Relaxed crystal structures

TaSi2N4 (R3m), relaxed in r2SCAN:
{"group": "R3m", "cell": {"a": 2.948, "c": 31.012}, "sites": [["Ta", "3a", 0, 0, 0], ["Si", "3a", 0, 0, 0.7632], ["Si", "3a", 0, 0, 0.5701], ["N", "3a", 0, 0, 0.7073], ["N", "3a", 0, 0, 0.6261], ["N", "3a", 0, 0, 0.4453], ["N", "3a", 0, 0, 0.2214]]}

Zr3NbN4 (R-3m), relaxed in r2SCAN:
{"group": "R-3m", "cell": {"a": 3.219, "c": 31.292}, "sites": [["Nb", "3a", 0, 0, 0], ["Zr", "3b", 0, 0, 0.5], ["Zr", "6c", 0, 0, 0.252], ["N", "6c", 0, 0, 0.1236], ["N", "6c", 0, 0, 0.3734]]}

SrCaN4 (I41/amd), relaxed in r2SCAN:
{"group": "I4_1/amd", "origin": 1, "cell": {"a": 5.297, "c": 12.257}, "sites": [["Ca", "4a", 0, 0, 0], ["Sr", "4b", 0, 0, 0.5], ["N", "8e", 0, 0, 0.1909], ["N", "8e", 0, 0, 0.2936]]}

NaCa2Nb3N6 (C2/m), relaxed in r2SCAN:
{"group": "C2/m", "cell": {"a": 5.45, "b": 9.442, "c": 5.87, "beta": 107.96}, "sites": [["Na", "2b", 0, 0.5, 0], ["Ca", "4g", 0, 0.1671, 0], ["Nb", "2c", 0, 0, 0.5], ["Nb", "4h", 0, 0.6646, 0.5], ["N", "4i", 0.2605, 0, 0.2895], ["N", "8j", 0.2654, 0.3321, 0.2915]]}

Ca2TaNbN4 (P2/m), relaxed in r2SCAN:
{"group": "P2/m", "cell": {"a": 5.49, "b": 3.17, "c": 5.843, "beta": 108.24}, "sites": [["Ca", "1a", 0, 0, 0], ["Ca", "1e", 0.5, 0.5, 0], ["Ta", "1g", 0.5, 0, 0.5], ["Nb", "1f", 0, 0.5, 0.5], ["N", "2m", 0.7577, 0, 0.2858], ["N", "2n", 0.2659, 0.5, 0.287]]}

Na2CaNb3N6 (C2/m), relaxed in PBEsol:
{"group": "C2/m", "cell": {"a": 5.382, "b": 9.322, "c": 5.864, "beta": 107.79}, "sites": [["Ca", "2b", 0, 0.5, 0], ["Na", "4g", 0, 0.1665, 0], ["Nb", "2c", 0, 0, 0.5], ["Nb", "4h", 0, 0.6676, 0.5], ["N", "4i", 0.2694, 0, 0.2962], ["N", "8j", 0.263, 0.3354, 0.2959]]}

NaNbN2 (R-3m), no spin, relaxed in r2SCAN:
{"group": "R-3m", "cell": {"a": 3.129, "c": 16.981}, "sites": [["Na", "3a", 0, 0, 0], ["Nb", "3b", 0, 0, 0.5], ["N", "6c", 0, 0, 0.2308]]}

NaCa2Ta2NbN6 (C2/m), relaxed in r2SCAN:
{"group": "C2/m", "cell": {"a": 5.444, "b": 9.43, "c": 5.872, "beta": 108}, "sites": [["Na", "2b", 0, 0.5, 0], ["Ca", "4g", 0, 0.1662, 0], ["Nb", "2c", 0, 0, 0.5], ["Ta", "4h", 0, 0.6648, 0.5], ["N", "4i", 0.2659, 0, 0.2902], ["N", "8j", 0.2638, 0.3302, 0.2924]]}

CaTaN2 (P63/mmc), relaxed in r2SCAN:
{"group": "P6_3/mmc", "cell": {"a": 3.115, "c": 11.418}, "sites": [["Ca", "2a", 0, 0, 0], ["Ta", "2c", "1/3", "2/3", 0.25], ["N", "4f", "1/3", "2/3", 0.6399]]}
